Relaxed structures: Pt6Ag2Zn

Biaxial strain was applied to Pt6Ag2Zn in the (001) plane. Positive strain is tensile. Indices refer to the conventional cell of the ordered crystal (Fmmm). On the tetragonal axes of the simpler crystal in which Ag and Zn aren't told apart, (001) is of the type {001}. The atoms and the rest of the lattice relaxed, so that the only stress is the imposed one.

Pt6Ag2Zn (Fmmm), +1.2% biaxial strain in the (001) plane, relaxed in r2SCAN:
{"group": "Fmmm", "cell": {"a": 3.953, "b": 11.881, "c": 11.916}, "sites": [["Ag", "8i", 0, 0, 0.3336], ["Pt", "8h", 0, 0.1638, 0.5], ["Pt", "16m", 0, 0.1687, 0.1639], ["Zn", "4a", 0, 0, 0]]}

Pt6Ag2Zn (Fmmm), +1.2% biaxial strain in the (001) plane, relaxed in PBEsol:
{"group": "Fmmm", "cell": {"a": 3.931, "b": 11.766, "c": 11.85}, "sites": [["Ag", "8i", 0, 0, 0.3339], ["Pt", "8h", 0, 0.1645, 0.5], ["Pt", "16m", 0, 0.1685, 0.1644], ["Zn", "4a", 0, 0, 0]]}

Pt6Ag2Zn (Fmmm), +1.2% biaxial strain in the (001) plane, relaxed in HSE06:
{"group": "Fmmm", "cell": {"a": 3.947, "b": 11.858, "c": 11.971}, "sites": [["Ag", "8h", 0, 0.1661, 0.5], ["Pt", "8i", 0, 0, 0.3351], ["Pt", "16m", 0, 0.1643, 0.1688], ["Zn", "4a", 0, 0, 0]]}

Pt6Ag2Zn (Fmmm), +1.2% biaxial strain in the (001) plane, relaxed in HISS:
{"group": "Fmmm", "cell": {"a": 3.932, "b": 11.827, "c": 11.972}, "sites": [["Ag", "8h", 0, 0.166, 0.5], ["Pt", "8i", 0, 0, 0.3352], ["Pt", "16m", 0, 0.1642, 0.1689], ["Zn", "4a", 0, 0, 0]]}

Pt6Ag2Zn (Fmmm), +2.4% biaxial strain in the (001) plane, relaxed in r2SCAN:
{"group": "Fmmm", "cell": {"a": 4.0, "b": 11.679, "c": 12.057}, "sites": [["Ag", "8i", 0, 0, 0.3326], ["Pt", "8h", 0, 0.1631, 0.5], ["Pt", "16m", 0, 0.1688, 0.1633], ["Zn", "4a", 0, 0, 0]]}

Pt6Ag2Zn (Fmmm), +2.4% biaxial strain in the (001) plane, relaxed in PBEsol:
{"group": "Fmmm", "cell": {"a": 3.978, "b": 11.565, "c": 11.99}, "sites": [["Ag", "8i", 0, 0, 0.333], ["Pt", "8h", 0, 0.1639, 0.5], ["Pt", "16m", 0, 0.1685, 0.1638], ["Zn", "4a", 0, 0, 0]]}

Pt6Ag2Zn (Fmmm), +2.4% biaxial strain in the (001) plane, relaxed in HSE06:
{"group": "Fmmm", "cell": {"a": 3.994, "b": 11.779, "c": 11.999}, "sites": [["Ag", "8i", 0, 0, 0.3329], ["Pt", "8h", 0, 0.1642, 0.5], ["Pt", "16m", 0, 0.169, 0.1636], ["Zn", "4a", 0, 0, 0]]}

Pt6Ag2Zn (Fmmm), +2.4% biaxial strain in the (001) plane, relaxed in HISS:
{"group": "Fmmm", "cell": {"a": 3.979, "b": 11.79, "c": 11.967}, "sites": [["Ag", "8i", 0, 0, 0.3329], ["Pt", "8h", 0, 0.164, 0.5], ["Pt", "16m", 0, 0.169, 0.1635], ["Zn", "4a", 0, 0, 0]]}

Pt6Ag2Zn (Fmmm), +3.6% biaxial strain in the (001) plane, relaxed in r2SCAN:
{"group": "Fmmm", "cell": {"a": 4.047, "b": 11.472, "c": 12.198}, "sites": [["Ag", "8i", 0, 0, 0.3314], ["Pt", "8h", 0, 0.1622, 0.5], ["Pt", "16m", 0, 0.169, 0.1625], ["Zn", "4a", 0, 0, 0]]}

Pt6Ag2Zn (Fmmm), +3.6% biaxial strain in the (001) plane, relaxed in PBEsol:
{"group": "Fmmm", "cell": {"a": 4.025, "b": 11.362, "c": 12.131}, "sites": [["Ag", "8i", 0, 0, 0.332], ["Pt", "8h", 0, 0.1631, 0.5], ["Pt", "16m", 0, 0.1686, 0.1632], ["Zn", "4a", 0, 0, 0]]}

Pt6Ag2Zn (Fmmm), +3.6% biaxial strain in the (001) plane, relaxed in HSE06:
{"group": "Fmmm", "cell": {"a": 4.041, "b": 11.573, "c": 12.139}, "sites": [["Ag", "8i", 0, 0, 0.3317], ["Pt", "8h", 0, 0.1632, 0.5], ["Pt", "16m", 0, 0.1692, 0.1628], ["Zn", "4a", 0, 0, 0]]}

Pt6Ag2Zn (Fmmm), +3.6% biaxial strain in the (001) plane, relaxed in HISS:
{"group": "Fmmm", "cell": {"a": 4.025, "b": 11.597, "c": 12.107}, "sites": [["Ag", "8i", 0, 0, 0.3317], ["Pt", "8h", 0, 0.163, 0.5], ["Pt", "16m", 0, 0.1693, 0.1626], ["Zn", "4a", 0, 0, 0]]}

Pt6Ag2Zn (Fmmm), +3.6% biaxial strain in the (001) plane, other dimensions held, relaxed in r2SCAN:
{"group": "Fmmm", "cell": {"a": 4.047, "b": 12.077, "c": 12.198}, "sites": [["Ag", "8i", 0, 0, 0.333], ["Pt", "8h", 0, 0.1642, 0.5], ["Pt", "16m", 0, 0.1703, 0.1632], ["Zn", "4a", 0, 0, 0]]}

Pt6Ag2Zn (Fmmm), +3.6% biaxial strain in the (001) plane, other dimensions held, relaxed in PBEsol:
{"group": "Fmmm", "cell": {"a": 4.025, "b": 11.966, "c": 12.131}, "sites": [["Ag", "8i", 0, 0, 0.3336], ["Pt", "8h", 0, 0.1654, 0.5], ["Pt", "16m", 0, 0.1699, 0.164], ["Zn", "4a", 0, 0, 0]]}

Pt6Ag2Zn (Fmmm), +3.6% biaxial strain in the (001) plane, other dimensions held, relaxed in HSE06:
{"group": "Fmmm", "cell": {"a": 4.041, "b": 12.139, "c": 12.154}, "sites": [["Ag", "8h", 0, 0.1667, 0.5], ["Pt", "8i", 0, 0, 0.3347], ["Pt", "16m", 0, 0.1635, 0.1703], ["Zn", "4a", 0, 0, 0]]}

Pt6Ag2Zn (Fmmm), +3.6% biaxial strain in the (001) plane, other dimensions held, relaxed in HISS:
{"group": "Fmmm", "cell": {"a": 4.025, "b": 12.107, "c": 12.151}, "sites": [["Ag", "8h", 0, 0.1667, 0.5], ["Pt", "8i", 0, 0, 0.335], ["Pt", "16m", 0, 0.1634, 0.1703], ["Zn", "4a", 0, 0, 0]]}
